Relaxed surfaces of TlBO2 (P-1)

Miller indices refer to the conventional cell with roughly a = 7.1 Å, b = 7.1 Å, c = 8.1 Å, alpha = 85.8°, beta = 85.9°, gamma = 82.5°. A slab's termination, or an adsorbate's site, needn't be the most stable one. Unless it was free, the lattice is the bulk crystal's, which may come from another functional.

A (010) slab (12 B, 24 O and 12 Tl atoms), relaxed in r2SCAN:
48
Lattice="7.0954 0 0 -0.5763 8.1009 0 0 0 27.0278" pbc="T T F"
Tl -0.086 1.634 7.553
O 5.77 7.474 7.724
O 4.134 0.22 8.137
Tl 3.737 3.081 8.093
B 4.526 7.308 8.134
B 2.877 0.083 8.74
O 4.121 6.074 8.662
O 2.057 1.135 8.8
Tl -0.268 5.383 8.835
B 2.901 5.861 9.31
O 1.99 6.934 9.29
O 2.632 4.692 9.875
O 5.484 2.521 9.952
B 5.21 1.407 10.619
O 6.14 0.361 10.737
Tl 1.286 2.062 11.011
O 6.026 6.145 11.159
O 3.987 1.225 11.279
B 5.229 7.209 11.258
Tl 4.332 4.245 11.781
B 3.606 0.023 11.899
O 3.965 7.085 11.854
O 1.824 8.002 12.436
Tl 0.992 5.704 12.545
Tl 1.222 1.018 14.483
O -0.186 6.821 14.591
B 5.704 6.699 15.129
Tl 4.977 2.477 15.247
O 4.768 7.738 15.173
O 5.322 5.498 15.749
B 3.504 7.614 15.77
O 3.283 0.577 15.869
Tl 0.928 4.66 16.016
O 3.169 6.361 16.291
B 4.099 5.315 16.409
O 3.826 4.201 17.076
O 6.677 2.031 17.152
B 6.408 0.861 17.718
O -0.352 7.889 17.738
Tl 2.482 1.339 18.193
O 0.157 5.587 18.228
B 6.433 6.639 18.288
O 5.189 0.648 18.365
Tl 5.573 3.641 18.935
O 5.175 6.502 18.891
B 4.207 7.515 18.894
O 2.963 7.349 19.304
Tl 2.3 5.088 19.475

A (001) slab (12 B, 24 O and 12 Tl atoms), relaxed in r2SCAN:
48
Lattice="7.0954 0 0 0.9301 7.0822 0 0 0 29.1479" pbc="T T F"
Tl 4.839 5.723 7.24
O 5.392 0.405 7.813
Tl 0.952 1.188 8.069
Tl 0.878 4.676 8.65
B 5.002 1.183 8.806
O 3.708 1.706 8.91
O 2.861 6.139 9.041
O 5.902 1.52 9.841
B 3.249 2.411 10.026
O 4.961 5.612 9.976
O 2.006 2.882 10.078
B 3.672 6.163 10.098
O 7.151 5.2 10.865
B 5.469 2.078 11.04
B 5.926 5.691 10.989
O 4.15 2.548 11.09
O 3.341 6.752 11.318
O 6.231 2.126 12.137
O 5.538 6.361 12.155
Tl 1.227 3.523 12.316
B 4.267 6.915 12.364
Tl 1.096 7.054 13.017
O 3.03 0.444 13.5
Tl 4.388 2.63 13.933
Tl 5.367 6.029 15.215
O 5.794 1.133 15.648
Tl 1.563 1.605 16.131
B 5.487 1.744 16.783
Tl 1.432 5.136 16.832
O 4.216 2.298 16.993
O 3.523 6.533 17.011
O 6.414 1.907 17.83
O 5.604 6.111 18.058
B 4.285 6.581 18.108
B 3.828 2.968 18.159
O 2.603 3.459 18.283
B 6.083 2.497 19.05
O 7.748 5.777 19.07
B 6.505 6.248 19.122
O 4.794 3.048 19.172
O 2.922 0.057 19.307
O 6.894 2.52 20.106
O 6.047 6.953 20.238
B 3.823 0.394 20.342
Tl 1.78 3.983 20.498
Tl 0.777 0.389 21.079
O 3.432 1.172 21.335
Tl 4.915 2.937 21.908

A (100) slab (12 B, 24 O and 12 Tl atoms), relaxed in r2SCAN:
48
Lattice="7.143 0 0 0.5963 8.0994 0 0 0 28.199" pbc="T T F"
Tl 1.311 1.786 7.194
Tl 1.549 5.81 7.595
O 2.823 7.899 8.208
O 6.801 6.623 8.813
O 6.62 0.886 8.946
O 0.456 3.02 9.304
B 2.787 7.769 9.523
B 6.745 7.771 9.468
B 6.881 1.997 9.761
O 2.45 6.532 10.103
O 2.382 0.725 10.412
Tl 2.731 3.468 10.521
Tl 6.212 4.997 10.646
O 6.264 7.81 10.789
O 6.371 1.963 11.06
B 2.007 6.412 11.43
B 5.777 0.823 11.624
B 2.064 0.662 11.774
O 1.452 5.291 11.871
O 2.191 7.537 12.257
O 2.165 1.77 12.511
O 5.407 0.812 12.898
Tl 7.351 2.971 13.571
Tl 5.702 6.719 13.921
Tl 3.885 2.254 14.278
Tl 2.236 6.002 14.628
O 3.584 0.061 15.301
O 7.422 7.203 15.688
O 0.253 1.436 15.942
O 0.992 3.682 16.328
B 6.926 0.212 16.425
B 3.214 0.051 16.575
B 0.437 2.561 16.769
O 3.216 7.01 17.139
O 3.323 1.163 17.409
Tl 3.375 3.977 17.553
Tl 6.856 5.505 17.678
O 6.608 0.149 17.787
O 7.137 2.441 18.096
B 2.706 6.976 18.438
B 2.842 1.202 18.731
B 6.8 1.204 18.676
O 1.988 5.953 18.895
O 2.967 8.087 19.253
O 2.786 2.35 19.386
O 6.764 1.074 19.991
Tl 0.895 3.163 20.604
Tl 1.133 7.187 21.005

A (120) slab (24 B, 48 O and 24 Tl atoms), relaxed in r2SCAN:
96
Lattice="8.1213 0 0 0.4826 15.0258 0 0 0 26.3666" pbc="T T F"
Tl 3.773 3.58 7.397
Tl 2.95 11.603 7.402
O 7.553 5.765 7.871
O 0.931 12.67 7.94
B 0.783 13.99 8.04
B 0.591 6.375 8.054
Tl 5.911 7.622 8.09
O 0.639 7.785 8.066
O 7.658 14.608 8.1
O 1.904 14.825 8.085
B 7.021 0.972 8.212
O 5.82 1.54 8.196
O 1.798 5.701 8.29
B 1.348 1.163 8.385
O 0.075 1.734 8.392
B 1.749 8.509 8.479
O 2.48 1.83 8.647
O 1.748 9.84 8.574
Tl 4.702 14.83 8.637
B 2.955 6.363 8.711
O 2.887 7.762 8.818
Tl 7.59 10.913 8.79
O 4.086 5.707 8.973
Tl 6.791 3.962 9.326
Tl 3.977 9.865 10.436
O 6.507 7.877 10.663
Tl 3.068 2.876 10.937
B 7.648 7.311 11.033
O 8.168 11.924 11.071
O 7.766 5.92 11.158
O 0.932 3.932 11.308
B 1.175 12.585 11.335
B 0.854 5.255 11.386
O 0.673 8.062 11.363
O 1.14 13.984 11.435
Tl 4.77 6.097 11.528
Tl 6.454 13.895 11.529
O 1.959 6.069 11.645
O 2.402 11.96 11.575
B 1.903 7.468 11.662
B 2.236 14.76 11.821
O 3.017 8.161 11.911
O 1.698 1.051 11.963
B 3.535 12.662 12.022
O 3.421 14.059 12.084
Tl 7.606 2.073 12.182
O 4.669 12.055 12.347
Tl 7.212 10.111 12.485
Tl 3.993 1.024 13.881
O 7.019 14.106 14.02
Tl 3.599 9.062 14.184
O 8.267 12.101 14.283
B 8.153 13.499 14.344
O 1.386 10.084 14.404
O 8.189 2.974 14.455
B 1.33 11.401 14.546
B 1.181 3.667 14.705
O 1.125 5.066 14.722
Tl 6.435 5.038 14.838
Tl 5.233 12.266 14.837
O 1.165 14.201 14.791
O 2.426 12.177 14.932
O 2.411 3.073 15.003
B 2.229 5.88 14.981
B 2.391 13.576 15.032
O 2.151 7.203 15.059
O 3.439 5.215 15.209
B 3.557 3.824 15.334
O 3.519 14.237 15.296
Tl 8.137 8.259 15.429
O 4.698 3.258 15.703
Tl 7.228 1.27 15.931
Tl 4.414 7.173 17.041
O 7.119 5.428 17.394
O 0.197 3.373 17.548
Tl 3.615 0.222 17.577
B 8.25 4.772 17.656
O 0.604 9.305 17.72
Tl 6.985 11.33 17.73
O 1.336 1.295 17.793
B 1.335 2.626 17.887
O 3.009 9.401 17.974
B 1.736 9.972 17.981
O 1.286 5.434 18.077
O 5.385 9.595 18.17
B 4.184 10.163 18.155
O 2.445 3.35 18.3
Tl 5.294 3.513 18.277
B 2.493 4.76 18.313
O 1.663 11.336 18.281
O 4.03 11.553 18.266
B 2.783 12.171 18.327
O 2.635 13.49 18.427
O 3.652 5.37 18.495
Tl 7.432 7.555 18.969
Tl 0.616 14.557 18.965

A (110) slab (18 B, 36 O and 18 Tl atoms), relaxed in r2SCAN:
72
Lattice="8.1213 0 0 -0.0209 9.3898 0 0 0 29.874" pbc="T T F"
O 6.996 6.506 7.463
B 0.069 6.956 7.831
O 1.22 6.156 7.864
Tl 2.18 3.49 8.102
Tl 6.029 4.478 8.135
O 0.199 8.28 8.274
Tl 5.41 8.304 8.293
B 2.428 6.59 8.44
O 3.457 5.76 8.604
O 2.475 7.92 8.867
B 1.36 8.782 8.874
O 1.444 0.579 9.461
O 0.42 3.723 9.74
Tl 7.385 1.499 10.055
B 0.263 4.879 10.374
O 7.14 5.531 10.391
O 5.823 7.495 10.667
B 6.974 6.862 10.831
O 1.31 5.549 10.998
Tl 3.38 0.229 11.128
Tl 4.063 5.617 11.137
B 1.217 6.848 11.521
O 8.084 7.458 11.453
O 2.313 7.44 11.993
O 7.759 1.851 12.53
O 1.982 1.74 13.044
B 0.743 2.386 13.049
Tl 6.644 9.099 13.282
Tl 5.975 3.573 13.603
B 3.108 2.253 13.712
O 0.678 3.64 13.674
O 4.25 1.588 13.807
O 2.975 3.54 14.259
B 1.778 4.268 14.266
Tl 3.013 7.612 14.404
O 1.716 5.46 14.845
O 0.823 8.45 15.029
Tl 7.647 6.299 15.47
B 0.782 0.253 15.608
O 7.706 0.98 15.615
O 6.431 2.932 16.067
O 1.881 0.88 16.2
B 7.573 2.268 16.162
Tl 4.706 0.948 16.271
Tl 4.016 4.811 16.592
B 1.816 2.134 16.825
O 0.577 2.78 16.83
O 2.922 2.67 17.344
O 0.226 6.47 17.881
O 2.576 6.452 18.421
B 1.321 7.062 18.353
Tl 7.3 4.291 18.746
Tl 6.596 8.293 18.737
O 1.228 8.361 18.876
B 3.686 7.049 19.043
O 4.837 6.415 19.207
O 3.52 8.379 19.483
B 2.275 9.031 19.5
Tl 3.296 3.022 19.819
O 2.14 0.797 20.134
O 1.115 3.942 20.413
B 1.178 5.129 21
O 0.064 5.99 21.007
O 7.203 8.15 21.27
B 0.11 7.32 21.434
O 2.34 5.63 21.6
Tl 5.25 5.606 21.581
Tl 4.651 0.042 21.739
Tl 0.38 1.03 21.772
B 2.469 6.954 22.043
O 1.318 7.755 22.01
O 3.664 7.404 22.411

A (11-1) slab (18 B, 36 O and 18 Tl atoms), relaxed in r2SCAN:
72
Lattice="9.3899 0 0 -4.6407 10.1461 0 0 0 27.9259" pbc="T T F"
Tl 5.839 4.98 7.571
O 3.752 6.313 7.595
B 2.81 5.431 7.912
O 3.115 4.063 7.98
O 1.517 5.823 8.275
B 2.241 3.138 8.557
B 0.576 4.93 8.815
O 2.594 1.9 8.883
O 0.948 3.588 8.866
Tl 3.586 8.29 8.954
O -0.585 5.37 9.293
Tl -0.283 7.774 9.532
Tl 4.638 1.387 9.91
O 5.647 4.87 9.994
Tl 0.839 1.247 10.523
B 4.471 4.991 10.587
O 3.797 6.223 10.635
Tl -1.694 3.8 10.834
O 1.853 7.531 10.888
B 2.477 6.37 11.082
O 3.798 3.902 11.169
O -1.551 10.076 11.461
B 2.496 3.984 11.693
O 1.883 5.252 11.661
O -1.709 7.721 11.936
B -2.208 9.035 11.952
O 1.872 2.934 12.207
O -3.489 9.203 12.499
B -2.353 6.671 12.605
Tl 1.75 9.324 12.632
O -1.817 5.46 12.751
B 5.159 8.187 13.115
O 5.788 6.942 13.181
Tl 3.676 1.593 13.444
O 3.965 8.44 13.638
Tl 0.337 4.926 13.926
Tl -0.21 1.099 14
O 0.91 7.73 14.288
Tl 5.84 4.431 14.482
O -0.912 9.229 14.745
B -0.284 7.983 14.81
O 1.943 0.565 15.175
Tl 3.126 6.847 15.294
B -2.161 9.499 15.321
O -1.025 6.968 15.427
O 7.644 3.09 15.719
B -2.306 7.136 15.974
O -2.806 8.45 15.99
B 7.02 2.04 16.232
O 7.633 0.773 16.265
O 6.426 6.094 16.465
O 5.718 2.122 16.756
B 2.398 9.8 16.844
O 3.023 8.64 17.038
Tl 1.82 2.224 17.092
B 5.045 1.033 17.339
O 1.078 9.948 17.291
Tl -0.712 4.777 17.403
O 3.869 1.155 17.932
Tl 4.878 4.637 18.016
Tl 5.158 8.397 18.394
O 0.711 0.655 18.633
O 6.922 4.124 19.043
Tl 1.289 7.881 18.972
B -0.45 1.094 19.111
O -0.822 2.437 19.06
B 7.275 2.886 19.369
O 7.999 0.202 19.651
O 6.401 1.962 19.946
B 6.706 0.593 20.014
O 1.124 9.858 20.331
Tl 3.677 1.045 20.354

A (011) slab (18 B, 36 O and 18 Tl atoms), relaxed in r2SCAN:
72
Lattice="7.0954 0 0 0.3538 10.4084 0 0 0 32.8371" pbc="T T F"
Tl 4.929 10.348 7.454
Tl 1.021 8.778 7.735
O 6.413 0.36 8.962
O 3.128 9.264 9.007
O 5.183 8.115 9.119
O 0.343 7.337 9.466
B 3.931 8.43 9.672
B 6.183 7.442 9.849
Tl 2.028 1.04 10.05
B 6.06 0.225 10.232
O 4.777 0.531 10.7
O 3.616 7.888 10.916
O 5.778 6.915 11.083
O 7.327 10.144 11.182
B 4.53 7.127 11.674
Tl 1.356 6.543 11.786
B 4.324 0.168 11.981
O 3.087 0.465 12.369
B 6.88 9.539 12.362
Tl 5.56 4.286 12.687
O 5.568 9.833 12.761
O 4.238 6.62 12.861
O 0.525 8.669 13.047
Tl 1.774 2.677 13.126
Tl 2.627 9.375 14.204
O 3.826 3.279 14.429
O 7.055 5.295 14.547
O 5.908 2.168 14.584
Tl 5.83 7.646 14.667
O 0.962 1.113 14.768
B 4.632 2.448 15.095
B 6.84 1.356 15.24
Tl 2.854 5.42 15.372
B 6.765 4.835 15.757
O 4.292 1.87 16.32
O 5.531 5.118 16.363
O 6.437 0.833 16.474
O 0.581 4.081 16.517
B 5.203 1.115 17.08
Tl 2.019 0.531 17.465
B 5.129 4.595 17.598
B 0.241 3.502 17.742
O 3.911 4.838 18.069
Tl 6.492 8.713 18.17
O 4.913 0.655 18.29
O 6.06 3.783 18.253
O 1.047 2.671 18.408
Tl 2.6 6.984 18.633
Tl 3.099 3.274 19.711
O 4.701 7.69 19.79
O 0.989 9.739 19.977
Tl 6.408 1.665 20.15
O 6.754 6.526 20.076
O 1.786 5.485 20.468
B 5.442 6.82 20.475
B 0.548 5.783 20.856
Tl 3.87 9.816 21.051
B 0.696 9.232 21.163
O 4.995 6.215 21.655
O 6.544 9.444 21.755
O 1.611 8.471 21.921
O 7.192 5.419 22.137
B 5.908 5.726 22.605
Tl 2.845 4.911 22.788
B 6.139 8.917 22.988
B 1.295 7.929 23.165
O 4.883 9.022 23.371
O 7.139 8.244 23.718
O 2.099 7.095 23.831
O 5.556 5.59 23.875
Tl 4.206 7.581 25.102
Tl 0.298 6.011 25.383

A (12-3) slab (36 B, 72 O and 36 Tl atoms), relaxed in r2SCAN:
144
Lattice="14.0434 0 0 4.2857 14.4097 0 0 0 29.3692" pbc="T T F"
Tl 9.477 1.411 7.373
Tl 12.16 8.869 7.999
O 11.605 2.6 8.18
B 10.949 3.61 8.744
O 11.489 4.884 8.907
Tl 13.854 2.393 8.999
O 13.85 14.127 9.033
O 9.64 3.399 9.207
Tl 14.07 6.298 9.198
O 12.593 12.126 9.367
B 10.776 5.946 9.49
B 12.779 13.496 9.513
O 11.285 7.173 9.552
O 11.341 10.143 9.75
Tl 16.116 13.971 9.822
B 11.512 11.454 9.925
B 8.967 4.347 9.99
O 9.523 5.634 10.022
Tl 3.361 0.144 10.236
O 16.086 7.717 10.197
O 11.763 14.211 10.178
O 7.898 4.043 10.709
B 15.344 8.693 10.694
O 10.584 12.195 10.664
O 13.971 4.481 10.842
B 10.665 13.583 10.775
O 15.823 9.992 10.887
Tl 4.269 7.599 11.055
O 14.007 8.448 11.061
Tl 10.07 8.675 11.208
O 12.494 2.701 11.268
Tl 4.169 11.527 11.25
B 12.862 4.047 11.442
O 9.726 14.277 11.428
B 15.073 11.001 11.505
O 15.572 12.229 11.635
O 11.032 0.861 11.69
B 11.336 2.138 11.833
Tl 2.201 4.759 11.873
B 13.296 9.339 11.868
O 6.604 13.145 11.945
Tl 7.845 1.965 11.961
O 13.829 10.626 12.02
O 12.009 4.844 12.2
Tl 7.714 5.922 12.293
O 10.507 3.019 12.535
O 12.2 8.987 12.548
O 1.797 0.94 12.626
B 5.782 13.981 12.571
B 10.787 4.38 12.735
O 4.231 9.646 12.874
Tl 8.836 12.582 13.224
O 4.577 13.564 13.15
Tl 4.359 2.279 13.285
O 2.758 7.86 13.3
Tl 14.47 13.663 13.323
B 1.057 1.852 13.4
O 9.968 5.168 13.413
B 3.13 9.204 13.477
O 1.48 3.095 13.569
O 15.246 6.068 13.617
B 15.598 7.331 13.791
B 13.516 0.022 13.889
O 6.632 4.033 13.943
O 13.943 1.351 13.998
Tl 12.199 6.955 14.022
Tl 6.447 9.947 14.043
O 16.331 10.009 14.244
Tl 12.039 10.956 14.247
O 14.763 8.229 14.46
O 16.701 14.035 14.523
B 5.822 4.814 14.639
B 15.084 9.566 14.73
O 4.205 0.344 14.846
O 6.143 6.15 14.91
Tl 8.867 3.423 15.122
O 4.575 4.37 15.125
Tl 14.459 4.432 15.327
Tl 8.707 7.424 15.347
O 14.274 10.347 15.426
O 6.963 13.028 15.372
B 7.39 14.357 15.48
B 5.308 7.048 15.578
O 5.66 8.311 15.752
O 5.383 11.284 15.8
B 3.732 5.176 15.892
Tl 6.436 0.716 16.046
O 10.938 9.212 15.956
B 5.805 12.528 15.969
Tl 12.07 1.797 16.145
O 4.104 6.519 16.069
Tl 16.547 12.1 16.084
O 2.286 0.815 16.219
O 2.631 4.733 16.495
B 10.119 9.999 16.634
O 5.065 13.439 16.743
B 1.08 0.399 16.798
O 8.706 5.392 16.821
O 10.399 11.361 16.834
Tl 13.192 8.458 17.077
O 8.897 9.536 17.169
O 7.077 3.753 17.349
O 14.302 1.234 17.424
Tl 13.061 12.414 17.408
B 7.61 5.041 17.501
Tl 4.662 9.62 17.496
B 9.57 12.241 17.536
O 5.333 2.15 17.734
O 9.873 13.518 17.679
O 11.18 0.102 17.942
B 5.833 3.378 17.864
B 8.044 10.332 17.927
Tl 2.693 2.852 18.119
O 8.412 11.679 18.101
Tl 10.836 5.704 18.161
O 6.899 5.931 18.308
Tl 2.593 6.78 18.314
O 5.083 4.387 18.483
O 6.935 9.898 18.528
B 10.241 0.796 18.594
O 10.322 2.184 18.706
B 5.562 5.686 18.675
O 13.008 10.337 18.66
Tl 17.544 14.235 19.134
O 9.143 0.169 19.191
O 4.82 6.662 19.172
O 11.383 8.745 19.347
B 9.394 2.926 19.445
B 11.939 10.032 19.379
Tl 4.79 0.409 19.547
O 9.565 4.236 19.62
O 9.621 7.206 19.817
B 8.127 0.883 19.856
B 10.13 8.433 19.879
O 8.313 2.253 20.002
Tl 6.836 8.081 20.171
O 11.266 10.98 20.163
O 7.056 0.253 20.336
Tl 7.052 11.986 20.37
O 9.417 9.495 20.462
B 9.957 10.769 20.625
O 9.301 11.779 21.189
Tl 8.746 5.511 21.37
Tl 11.429 12.968 21.996
